Relaxed structures: I4/m Ti4O5(100) on F-43m ZnSe(111)A

2 cells of Ti4O5(100) on 4 of ZnSe(111)A, with [011] along [10-1]; the film is strained by +4.9% and −3.7% in the plane and −1.5% along its normal. The learned potential PET-MAD placed the film on the substrate, for up to three pairs of terminations. DFT then relaxed up to 6 Å on each side of the interface, with the rest of the substrate held and the rest of the film rigid, and the same atoms of each slab alone.

The interface (40 O, 28 Se, 32 Ti and 28 Zn atoms), relaxed in r2SCAN+rVV10:
128
Lattice="7.9828 0 0 -3.9914 6.9133 0 0 0 48" pbc="T T F"
Zn 5.972 1.14 6.636
Se -1.987 5.759 7.302
Se -0.062 2.266 7.4
Se 4.044 2.282 7.429
Se 2.007 5.814 7.434
Zn 1.977 3.442 8.166
Zn -1.993 3.614 8.35
Zn -3.844 6.835 8.351
Zn -0.131 6.833 8.354
Se 1.993 3.455 10.645
Se -1.996 3.461 10.775
Se -3.987 6.91 10.777
Se -0.004 6.912 10.78
Zn 1.996 1.152 11.549
Zn 5.987 1.152 11.549
Zn 0 4.609 11.549
Zn 3.991 4.609 11.549
Se 1.996 1.152 13.994
Se 5.987 1.152 13.994
Se 0 4.609 13.994
Se 3.991 4.609 13.994
Zn 0 2.304 14.808
Zn 3.991 2.304 14.808
Zn -1.996 5.761 14.808
Zn 1.996 5.761 14.808
Se 0 2.304 17.253
Se 3.991 2.304 17.253
Se -1.996 5.761 17.253
Se 1.996 5.761 17.253
Zn 0 0 18.067
Zn 3.991 0 18.067
Zn -1.996 3.457 18.067
Zn 1.996 3.457 18.067
Se 0 0 20.511
Se 3.991 0 20.511
Se -1.996 3.457 20.511
Se 1.996 3.457 20.511
Zn 1.996 1.152 21.326
Zn 5.987 1.152 21.326
Zn 0 4.609 21.326
Zn 3.991 4.609 21.326
Se 5.919 1.188 23.747
Se 1.992 1.146 23.776
Se 3.991 4.608 23.776
Se -0.116 4.673 23.772
Zn -0.03 2.34 24.398
Zn 1.948 5.764 24.397
Zn 3.949 2.324 24.683
Zn -2.103 5.818 24.817
Se 0.076 2.048 26.822
Se 2.242 5.8 26.823
Zn 1.947 3.469 27.023
Se 4.072 2.244 27.169
Se -2 5.75 27.248
Zn -1.728 3.413 27.901
Zn 0.159 6.682 27.901
O 7.263 0.403 29.329
O 1.327 3.829 29.283
Ti 0.2 2.138 29.388
Ti 2.229 5.652 29.387
O 1.965 1.162 29.845
O 3.956 4.611 29.845
Ti -2.987 6.321 30.005
Ti 3.021 2.852 30.061
Ti 3.584 0.223 30.541
Ti 5.576 3.674 30.541
O 4.826 1.808 30.583
O -1.173 5.271 30.59
Ti 6.655 0.752 31.217
O -0.607 2.642 31.214
Ti 0.669 4.208 31.188
O 1.387 6.096 31.214
O 2.293 3.276 31.905
O -3.685 6.727 31.895
Ti 3.975 2.301 32.413
Ti -2.022 5.764 32.414
O 3.229 0.426 32.613
O 5.226 3.886 32.612
O 5.813 1.252 33.117
O -0.167 4.704 33.099
Ti -0.971 2.868 33.33
Ti 1.024 6.322 33.33
Ti 7.539 0.232 33.778
Ti 1.55 3.69 33.782
O 0.788 1.829 33.87
O 2.783 5.285 33.87
O 3.333 2.647 34.476
O -2.654 6.104 34.476
Ti 2.584 0.783 34.598
Ti 4.579 4.24 34.599
O -1.729 3.298 35.155
O 0.267 6.755 35.155
Ti -0.069 2.37 35.713
Ti 1.927 5.826 35.713
O 7.174 0.487 35.828
O 1.187 3.944 35.828
O 1.758 1.305 36.416
O 3.754 4.761 36.416
Ti 2.969 2.91 36.54
Ti -3.018 6.367 36.54
Ti 3.498 0.271 36.947
Ti 5.493 3.728 36.947
O 4.715 1.876 37.115
O -1.272 5.332 37.115
O -0.731 2.725 37.746
O 1.265 6.182 37.746
Ti 6.51 0.849 37.82
Ti 0.523 4.306 37.82
O 2.195 3.346 38.368
O -3.792 6.802 38.368
O 3.054 0.54 39.004
Ti 3.834 2.394 38.969
O 5.05 3.997 39.004
Ti -2.153 5.851 38.969
O 5.672 1.335 39.688
O -0.315 4.792 39.688
Ti -1.153 2.97 39.88
Ti 0.842 6.427 39.88
Ti 7.457 0.301 40.113
Ti 1.469 3.758 40.113
O 0.512 2.01 40.534
O 2.508 5.467 40.534
Ti 2.429 0.902 40.838
Ti 4.424 4.359 40.838
O 3.143 2.795 40.916
O -2.844 6.252 40.916
O 3.892 0.057 41.425
O 5.887 3.513 41.425

The strained slab of I4/m Ti4O5(100) alone (40 O and 32 Ti atoms), relaxed in r2SCAN+rVV10:
72
Lattice="7.9828 0 0 -3.9914 6.9133 0 0 0 25.6" pbc="T T F"
O 7.167 0.455 6.687
O 1.182 3.911 6.675
O 1.974 1.15 6.973
Ti 0.207 2.171 6.951
O 3.967 4.607 6.979
Ti 2.199 5.626 6.952
Ti 2.788 2.983 7.627
Ti -3.193 6.438 7.63
Ti 3.426 0.307 8.026
O 4.643 1.912 7.968
Ti 5.424 3.768 8.028
O -1.342 5.368 7.957
Ti 6.611 0.778 8.648
O -0.739 2.717 8.647
Ti 0.635 4.228 8.643
O 1.257 6.172 8.649
O 2.218 3.315 9.493
O -3.779 6.773 9.488
Ti 3.899 2.342 9.906
Ti -2.093 5.801 9.896
O 3.208 0.435 10.126
O 5.205 3.895 10.126
O 5.763 1.276 10.561
O -0.215 4.728 10.556
Ti -1.046 2.907 10.841
Ti 0.948 6.362 10.84
Ti 7.453 0.281 11.302
Ti 1.469 3.735 11.303
O 0.721 1.866 11.38
O 2.716 5.323 11.38
O 3.268 2.681 11.983
O -2.719 6.138 11.983
Ti 2.513 0.822 12.097
Ti 4.509 4.278 12.097
O -1.794 3.332 12.661
O 0.202 6.789 12.661
Ti -0.134 2.404 13.22
Ti 1.862 5.861 13.22
O 7.109 0.521 13.335
O 1.122 3.978 13.335
O 1.694 1.339 13.922
O 3.689 4.796 13.922
Ti 2.905 2.945 14.047
Ti -3.083 6.401 14.047
Ti 3.433 0.305 14.454
Ti 5.429 3.762 14.454
O 4.65 1.91 14.621
O -1.337 5.367 14.621
Ti 6.446 0.883 15.326
O -0.795 2.76 15.253
Ti 0.458 4.34 15.326
O 1.2 6.216 15.253
O 2.131 3.38 15.875
O -3.857 6.837 15.875
O 2.99 0.575 16.511
Ti 3.77 2.428 16.476
O 4.985 4.031 16.511
Ti -2.217 5.885 16.476
O 5.608 1.369 17.195
O -0.379 4.826 17.195
Ti -1.218 3.004 17.387
Ti 0.778 6.461 17.387
Ti 7.392 0.335 17.62
Ti 1.405 3.792 17.62
O 0.447 2.044 18.041
O 2.443 5.501 18.041
Ti 2.364 0.936 18.345
Ti 4.36 4.393 18.345
O 3.079 2.829 18.423
O -2.908 6.286 18.423
O 3.827 0.091 18.931
O 5.822 3.547 18.931

The interface (40 O, 28 Se, 32 Ti and 28 Zn atoms), relaxed in r2SCAN+rVV10:
128
Lattice="7.9828 0 0 -3.9914 6.9133 0 0 0 50.4" pbc="T T F"
Se 3.997 2.266 7.414
Se -1.95 5.787 7.421
Se 1.966 5.786 7.416
Zn 4 0.006 8.394
Zn 2.423 3.704 8.443
Zn 5.571 3.703 8.444
Zn 3.998 6.431 8.442
Se 0.004 0.018 10.817
Se 3.994 0.002 10.843
Se 1.983 3.449 10.816
Se -1.98 3.45 10.82
Zn 2.017 1.144 11.64
Zn 5.972 1.144 11.639
Zn 0.002 4.631 11.639
Zn 3.991 4.611 11.649
Se 1.996 1.152 14.086
Se 5.987 1.152 14.086
Se 0 4.609 14.086
Se 3.991 4.609 14.086
Zn 0 2.304 14.901
Zn 3.991 2.304 14.901
Zn -1.996 5.761 14.901
Zn 1.996 5.761 14.901
Se 0 2.304 17.345
Se 3.991 2.304 17.345
Se -1.996 5.761 17.345
Se 1.996 5.761 17.345
Zn 0 0 18.16
Zn 3.991 0 18.16
Zn -1.996 3.457 18.16
Zn 1.996 3.457 18.16
Se 0 0 20.604
Se 3.991 0 20.604
Se -1.996 3.457 20.604
Se 1.996 3.457 20.604
Zn 1.996 1.152 21.419
Zn 5.987 1.152 21.419
Zn 0 4.609 21.419
Zn 3.991 4.609 21.419
Se 1.996 1.152 23.863
Se 5.987 1.152 23.863
Se 0 4.609 23.863
Se 3.991 4.609 23.863
Zn 3.989 2.294 24.637
Zn -1.988 5.768 24.641
Zn 1.99 5.765 24.635
Zn 0.021 2.292 24.786
Se 1.74 5.91 27.025
Se 3.993 2.267 27.056
Se -1.955 5.788 27.061
Se 0.133 2.226 27.39
Zn -1.948 3.436 27.387
Zn 2.218 3.698 27.861
Zn 3.895 6.589 27.866
Zn 3.814 0.119 28.437
Se 3.599 4.824 29.734
O -1.397 5.412 30.916
Ti 3.657 0.175 31.046
O 4.578 1.951 31.021
Ti 5.519 3.739 31.116
O -0.725 2.704 31.319
O 1.244 6.17 31.47
Ti 6.263 0.982 31.818
Ti 0.223 4.443 31.825
O 2.041 3.396 32.205
Ti 2.866 5.252 32.209
O -3.888 6.858 32.177
Ti 0.789 1.828 32.332
O 2.579 0.798 32.748
Ti -2.072 5.771 32.826
Ti 3.916 2.316 32.937
O 4.61 4.213 32.879
O 5.552 1.374 33.607
O -0.454 4.874 33.622
Ti 7.248 0.396 34.07
Ti 1.233 3.882 34.091
O 0.496 1.998 34.318
O 2.5 5.448 34.297
O -2.889 6.273 34.744
O 3.039 2.847 34.793
Ti 2.277 0.993 35.006
Ti 4.264 4.441 35.014
Ti 4.775 1.814 35.432
Ti -1.206 5.267 35.471
O -1.957 3.4 35.558
O 0.042 6.856 35.569
O 6.576 0.767 36.153
O 0.589 4.223 36.153
Ti -0.161 2.357 36.3
Ti 1.835 5.821 36.288
O 1.514 1.418 36.832
O 3.51 4.875 36.832
Ti 3.174 0.489 37.39
Ti 5.17 3.946 37.39
O 4.43 2.063 37.505
O -1.557 5.52 37.505
O -0.986 2.881 38.093
O 1.01 6.338 38.093
Ti 6.212 1.03 38.217
Ti 0.225 4.487 38.217
Ti 0.753 1.847 38.624
Ti 2.749 5.304 38.624
O 1.971 3.452 38.792
O 3.966 6.909 38.792
O 2.512 0.845 39.423
O 4.508 4.302 39.423
Ti 3.766 2.425 39.497
Ti -2.221 5.882 39.497
O 5.438 1.465 40.045
O -0.549 4.922 40.045
Ti 7.077 0.514 40.647
Ti 1.09 3.971 40.647
O 0.31 2.117 40.681
O 2.306 5.574 40.681
O 2.928 2.912 41.366
O -3.059 6.368 41.366
Ti 2.09 1.09 41.557
Ti 4.085 4.547 41.557
Ti 4.712 1.877 41.791
Ti -1.275 5.334 41.791
O 3.755 0.13 42.212
O 5.751 3.587 42.212
Ti -0.315 2.478 42.515
Ti 1.68 5.935 42.515
O 6.386 0.915 42.594
O 0.399 4.372 42.594
O 1.147 1.633 43.102
O 3.143 5.09 43.102

The interface (40 O, 28 Se, 32 Ti and 28 Zn atoms), relaxed in r2SCAN+rVV10:
128
Lattice="7.9828 0 0 -3.9914 6.9133 0 0 0 48" pbc="T T F"
Zn 5.972 1.14 6.594
Se -1.987 5.759 7.26
Se -0.062 2.266 7.359
Se 4.044 2.282 7.387
Se 2.007 5.814 7.392
Zn 1.977 3.442 8.125
Zn -1.993 3.614 8.309
Zn -3.844 6.835 8.31
Zn -0.131 6.833 8.313
Se 1.993 3.455 10.604
Se -1.996 3.461 10.734
Se -3.987 6.91 10.736
Se -0.004 6.912 10.739
Zn 1.996 1.152 11.508
Zn 5.987 1.152 11.508
Zn 0 4.609 11.508
Zn 3.991 4.609 11.508
Se 1.996 1.152 13.952
Se 5.987 1.152 13.952
Se 0 4.609 13.952
Se 3.991 4.609 13.952
Zn 0 2.304 14.767
Zn 3.991 2.304 14.767
Zn -1.996 5.761 14.767
Zn 1.996 5.761 14.767
Se 0 2.304 17.211
Se 3.991 2.304 17.211
Se -1.996 5.761 17.211
Se 1.996 5.761 17.211
Zn 0 0 18.026
Zn 3.991 0 18.026
Zn -1.996 3.457 18.026
Zn 1.996 3.457 18.026
Se 0 0 20.47
Se 3.991 0 20.47
Se -1.996 3.457 20.47
Se 1.996 3.457 20.47
Zn 1.996 1.152 21.285
Zn 5.987 1.152 21.285
Zn 0 4.609 21.285
Zn 3.991 4.609 21.285
Se 2.007 1.141 23.716
Se 5.96 1.166 23.724
Se -0.047 4.634 23.747
Se 4.005 4.602 23.716
Zn 0.008 2.3 24.455
Zn 2.002 5.753 24.454
Zn 3.967 2.316 24.577
Zn -2.05 5.79 24.671
Se 0.042 2.062 26.905
Se 2.222 5.838 26.905
Se 3.979 2.307 27.046
Zn 1.852 3.534 27.13
Se -2.161 5.852 27.095
Zn -1.858 3.514 27.372
Zn 0.015 6.758 27.371
O -1.594 3.202 29.3
O 0.416 6.685 29.299
O 1.251 3.881 29.602
O 7.212 0.44 29.724
Ti -0.037 2.296 29.687
Ti 1.98 5.791 29.687
O 1.832 1.248 30.175
O 3.823 4.696 30.174
Ti -3.066 6.373 30.448
Ti 2.902 2.929 30.477
Ti 3.459 0.296 30.893
Ti 5.46 3.761 30.895
O -1.269 5.337 30.939
O 4.684 1.899 30.989
Ti 0.557 4.284 31.524
Ti 6.551 0.823 31.623
O -0.668 2.686 31.63
O 1.327 6.143 31.63
O 2.183 3.349 32.277
O -3.774 6.787 32.271
Ti 3.868 2.369 32.825
Ti -2.097 5.811 32.792
O 3.135 0.488 32.955
O 5.13 3.945 32.956
O 5.696 1.325 33.507
O -0.247 4.755 33.464
Ti -1.059 2.916 33.718
Ti 0.942 6.382 33.717
Ti 7.44 0.304 34.133
O 0.701 1.891 34.244
Ti 1.454 3.758 34.152
O 2.695 5.348 34.246
O 3.225 2.718 34.847
O -2.762 6.175 34.847
Ti 2.483 0.837 34.969
Ti 4.479 4.293 34.969
O -1.837 3.369 35.525
O 0.159 6.826 35.525
Ti -0.177 2.441 36.084
Ti 1.819 5.898 36.084
O 7.066 0.558 36.198
O 1.079 4.015 36.198
O 1.624 1.393 36.8
O 3.619 4.85 36.8
Ti 2.862 2.985 36.909
Ti -3.125 6.442 36.909
Ti 3.382 0.343 37.331
Ti 5.378 3.8 37.331
O 4.57 1.965 37.58
O -1.417 5.422 37.58
O -0.822 2.786 38.03
O 1.173 6.243 38.03
Ti 6.394 0.925 38.257
Ti 0.407 4.382 38.257
O 2.109 3.406 38.716
O -3.878 6.862 38.716
O 3.022 0.564 39.523
Ti 3.719 2.466 39.492
O 5.017 4.021 39.523
Ti -2.268 5.922 39.492
Ti -1.174 2.983 39.973
Ti 0.821 6.44 39.973
O 5.584 1.389 40.234
O -0.403 4.846 40.234
Ti 7.409 0.333 40.487
Ti 1.422 3.789 40.487
O 0.301 2.134 41.027
O 2.297 5.591 41.027
Ti 2.001 1.153 41.162
Ti 3.997 4.609 41.162
O 3.059 2.849 41.462
O -2.928 6.306 41.462

The strained slab of I4/m Ti4O5(100) alone (40 O and 32 Ti atoms), relaxed in r2SCAN+rVV10:
72
Lattice="7.9828 0 0 -3.9914 6.9133 0 0 0 25.6" pbc="T T F"
O -1.555 3.196 6.686
O 0.445 6.65 6.684
O 7.214 0.44 7.143
O 1.226 3.894 7.143
Ti -0.099 2.356 7.226
Ti 1.904 5.809 7.228
O 1.831 1.242 7.612
O 3.823 4.702 7.612
Ti 2.89 2.934 7.967
Ti -3.097 6.393 7.967
Ti 3.481 0.289 8.273
Ti 5.47 3.749 8.283
O 4.686 1.897 8.397
O -1.301 5.355 8.399
Ti 6.5 0.853 9.071
O -0.702 2.706 9.098
Ti 0.513 4.309 9.072
O 1.294 6.163 9.097
O 2.18 3.348 9.743
O -3.807 6.806 9.743
Ti 3.876 2.365 10.274
Ti -2.112 5.822 10.275
O 3.124 0.495 10.382
O 5.12 3.952 10.385
O 5.684 1.333 10.968
O -0.304 4.79 10.968
Ti -1.082 2.937 11.186
Ti 0.913 6.394 11.185
Ti 7.418 0.318 11.595
Ti 1.43 3.774 11.595
O 0.677 1.906 11.704
O 2.671 5.364 11.704
O 3.201 2.735 12.301
O -2.786 6.191 12.301
Ti 2.458 0.853 12.423
Ti 4.454 4.309 12.423
O -1.861 3.386 12.979
O 0.134 6.842 12.979
Ti -0.201 2.457 13.538
Ti 1.795 5.914 13.538
O 7.042 0.575 13.653
O 1.055 4.031 13.653
O 1.599 1.41 14.255
O 3.595 4.866 14.255
Ti 2.837 3.001 14.363
Ti -3.15 6.458 14.363
Ti 3.358 0.359 14.785
Ti 5.353 3.816 14.785
O 4.545 1.982 15.035
O -1.442 5.439 15.035
O -0.847 2.803 15.484
O 1.149 6.259 15.484
Ti 6.37 0.941 15.712
Ti 0.382 4.398 15.712
O 2.085 3.422 16.17
O -3.902 6.879 16.17
Ti 3.694 2.482 16.946
Ti -2.293 5.938 16.946
O 2.997 0.58 16.977
O 4.993 4.037 16.977
Ti -1.199 3 17.427
Ti 0.797 6.456 17.427
O 5.559 1.405 17.689
O -0.428 4.862 17.689
Ti 7.384 0.349 17.941
Ti 1.397 3.806 17.941
O 0.277 2.151 18.482
O 2.272 5.607 18.482
Ti 1.977 1.169 18.616
Ti 3.972 4.626 18.616
O 3.035 2.865 18.916
O -2.952 6.322 18.916
